Relaxed structures from a DFT study of MoO2Cl2 (Cc)

They can include metastable forms and reference structures, such as a clean host or a free molecule. Learned potentials proposed many of the starting structures, and made any amorphous part.

A crystal (MoO2Cl2), relaxed in rev-vdW-DF2:
{"group": "Cc", "cell": {"a": 14.452, "b": 3.941, "c": 7.731, "beta": 105.34}, "sites": [["Cl", "4a", 0.1618, 0.0231, 0.5334], ["Cl", "4a", 0.339, 0.4766, 0.8738], ["Mo", "4a", 0.0004, 0.0663, 0.9982], ["O", "4a", 0.0004, 0.0099, 0.2221], ["O", "4a", 0.0004, 0.4965, 0.4779]]}
